Relaxed structures: P63/mmc Ti3Al(0001) on P63/mmc BN(0001)

3 cells of Ti3Al(0001) on 16 of BN(0001), with [01-10] along [11-20]; the film is strained by +0.7% and +0.7% in the plane and −0.2% along its normal. The learned potential PET-MAD placed the film on the substrate, for up to three pairs of terminations. DFT then relaxed up to 6 Å on each side of the interface, with the rest of the substrate held and the rest of the film rigid, and the same atoms of each slab alone.

The strained slab of P63/mmc Ti3Al(0001) alone (15 Al and 45 Ti atoms), relaxed in r2SCAN+rVV10:
60
Lattice="10.0092 0 0 -5.0046 8.6682 0 0 0 22.4" pbc="T T F"
Al 1.762 2.66 6.56
Al 6.766 5.55 6.56
Al 1.762 8.439 6.56
Ti 9.306 1.16 6.673
Ti 4.298 1.274 6.662
Ti 6.699 2.664 6.673
Ti 4.301 4.049 6.673
Ti -0.707 4.163 6.662
Ti 1.694 5.554 6.673
Ti -0.703 6.938 6.673
Ti 4.298 7.053 6.662
Ti -3.31 8.443 6.673
Ti 2.578 1.232 8.86
Ti 7.584 1.188 8.87
Ti 0.116 2.652 8.86
Al 5.095 2.655 8.922
Ti 2.579 4.077 8.87
Ti 7.583 4.121 8.86
Al 0.091 5.544 8.922
Ti 5.12 5.541 8.86
Ti -2.425 6.967 8.87
Ti 2.579 7.01 8.86
Ti 0.116 8.431 8.86
Al 5.095 8.434 8.922
Ti 4.281 1.236 11.198
Ti 9.279 1.182 11.199
Al 1.757 2.655 11.199
Ti 6.734 2.659 11.198
Ti -0.724 4.126 11.198
Ti 4.275 4.072 11.199
Ti 1.729 5.549 11.198
Al 6.761 5.545 11.199
Ti -0.73 6.961 11.199
Ti 4.281 7.015 11.198
Ti -3.275 8.438 11.198
Al 1.757 8.434 11.199
Ti 2.58 1.233 13.533
Ti 7.584 1.189 13.533
Ti 0.115 2.652 13.531
Al 5.094 2.654 13.474
Ti 2.58 4.078 13.533
Ti 7.585 4.122 13.533
Al 0.09 5.544 13.474
Ti 5.119 5.542 13.531
Ti -2.425 6.968 13.533
Ti 2.58 7.011 13.533
Ti 0.115 8.431 13.531
Al 5.094 8.433 13.474
Ti 9.317 1.117 15.746
Ti 4.311 1.294 15.747
Ti 4.313 4.006 15.746
Ti -0.693 4.183 15.747
Ti -0.692 6.895 15.746
Ti 4.311 7.073 15.747
Ti 6.654 2.651 15.751
Ti 1.649 5.541 15.751
Ti -3.355 8.43 15.751
Al 1.755 2.651 15.854
Al 6.76 5.541 15.854
Al 1.755 8.43 15.854
